Relaxed surfaces of HgSb2O6 (P-31m)

Miller indices refer to the conventional cell with roughly a = 5.3 Å, c = 4.9 Å. A slab's termination, or an adsorbate's site, needn't be the most stable one. Unless it was free, the lattice is the bulk crystal's, which may come from another functional.

A (0001) slab (6 Hg, 36 O and 12 Sb atoms), relaxed in r2SCAN+rVV10:
54
Lattice="5.2876 0 0 0 9.1584 0 0 0 28.9453" pbc="T T F"
Hg 0.017 0 7.984
O 2.125 0 8.381
O 4.246 1.809 8.415
O 4.246 7.349 8.415
O 1.615 2.808 8.481
O 4.61 4.579 8.55
O 1.615 6.35 8.481
Sb 2.63 1.569 9.577
Sb 0.018 3.092 9.573
Sb 0.018 6.066 9.573
Sb 2.63 7.589 9.577
O 3.366 0 10.568
O 0.932 1.618 10.63
O 0.932 7.54 10.63
O 3.652 2.846 10.685
O 0.727 4.579 10.723
O 3.652 6.312 10.685
Hg 2.667 4.579 12.02
Hg 5.273 0 12.07
O 1.978 0 13.393
O 4.303 1.696 13.393
O 1.662 2.87 13.382
O 4.6 4.579 13.381
O 1.662 6.288 13.382
O 4.303 7.463 13.393
Sb 2.642 1.527 14.481
Sb 0.002 3.052 14.464
Sb 0.002 6.106 14.464
Sb 2.642 7.632 14.481
O 3.331 0 15.565
O 0.982 1.709 15.563
O 3.628 2.883 15.552
O 0.666 4.579 15.552
O 3.628 6.275 15.552
O 0.982 7.449 15.563
Hg 5.265 0 16.926
Hg 2.658 4.579 16.875
O 1.917 0 18.222
O 4.279 1.733 18.26
O 1.712 2.961 18.316
O 1.712 6.198 18.316
O 4.279 7.426 18.26
O 4.566 4.579 18.377
Sb 2.625 1.487 19.372
Sb 0.014 3.01 19.368
Sb 0.014 6.148 19.368
Sb 2.625 7.672 19.372
O 3.321 0 20.396
O 1.029 1.771 20.464
O 3.686 2.77 20.53
O 3.686 6.388 20.53
O 1.029 7.387 20.464
O 0.519 4.579 20.565
Hg 2.627 4.579 20.961

A (0001) slab (10 Hg, 60 O and 20 Sb atoms), relaxed in r2SCAN+rVV10 with the first 32 atoms held:
90
Lattice="5.2876 0 0 0 9.1584 0 0 0 38.7221" pbc="T T F"
O 3.325 0 15.555
O 0.981 1.699 15.555
O 3.625 2.88 15.555
O 0.682 4.579 15.555
O 3.625 6.279 15.555
O 0.981 7.459 15.555
Hg 0 0 16.917
Hg 2.644 4.579 16.917
O 1.962 0 18.279
O 4.307 1.699 18.279
O 1.663 2.88 18.279
O 4.606 4.579 18.279
O 1.663 6.279 18.279
O 4.307 7.459 18.279
Sb 2.644 1.526 19.361
Sb 0 3.053 19.361
Sb 0 6.106 19.361
Sb 2.644 7.632 19.361
O 3.325 0 20.443
O 0.981 1.699 20.443
O 3.625 2.88 20.443
O 0.682 4.579 20.443
O 3.625 6.279 20.443
O 0.981 7.459 20.443
Hg 0 0 21.805
Hg 2.644 4.579 21.805
O 1.962 0 23.167
O 4.307 1.699 23.167
O 1.663 2.88 23.167
O 4.606 4.579 23.167
O 1.663 6.279 23.167
O 4.307 7.459 23.167
Hg 0.018 0 7.984
O 2.126 0 8.379
O 4.246 1.81 8.416
O 4.246 7.349 8.416
O 1.616 2.81 8.481
O 1.616 6.348 8.481
O 4.609 4.579 8.551
Sb 2.63 1.569 9.577
Sb 0.019 3.092 9.573
Sb 0.019 6.066 9.573
Sb 2.63 7.589 9.577
O 3.369 0 10.566
O 0.932 1.617 10.627
O 0.932 7.542 10.627
O 3.652 2.847 10.685
O 0.725 4.579 10.725
O 3.652 6.311 10.685
Hg 2.669 4.579 12.018
Hg 5.271 0 12.072
O 1.983 0 13.38
O 4.305 1.701 13.39
O 1.659 2.873 13.384
O 4.597 4.579 13.392
O 1.659 6.286 13.384
O 4.305 7.457 13.39
Sb 2.643 1.527 14.473
Sb 0.001 3.053 14.471
Sb 0.001 6.105 14.471
Sb 2.643 7.631 14.473
Sb 0.001 3.052 24.249
Sb 0.001 6.106 24.249
Sb 2.643 1.526 24.251
Sb 2.643 7.633 24.251
O 3.334 0 25.33
O 0.985 1.706 25.338
O 3.626 2.878 25.332
O 0.661 4.579 25.343
O 3.626 6.28 25.332
O 0.985 7.452 25.338
Hg 5.263 0 26.704
Hg 2.66 4.579 26.65
O 1.919 0 27.997
O 4.28 1.732 28.037
O 4.28 7.426 28.037
O 1.712 2.962 28.095
O 1.712 6.196 28.095
O 4.563 4.579 28.156
Sb 2.625 1.487 29.149
Sb 0.014 3.01 29.145
Sb 0.014 6.148 29.145
Sb 2.625 7.672 29.149
O 3.323 0 30.172
O 1.027 1.769 30.241
O 1.027 7.39 30.241
O 3.685 2.77 30.306
O 0.518 4.579 30.343
O 3.685 6.389 30.306
Hg 2.626 4.579 30.739
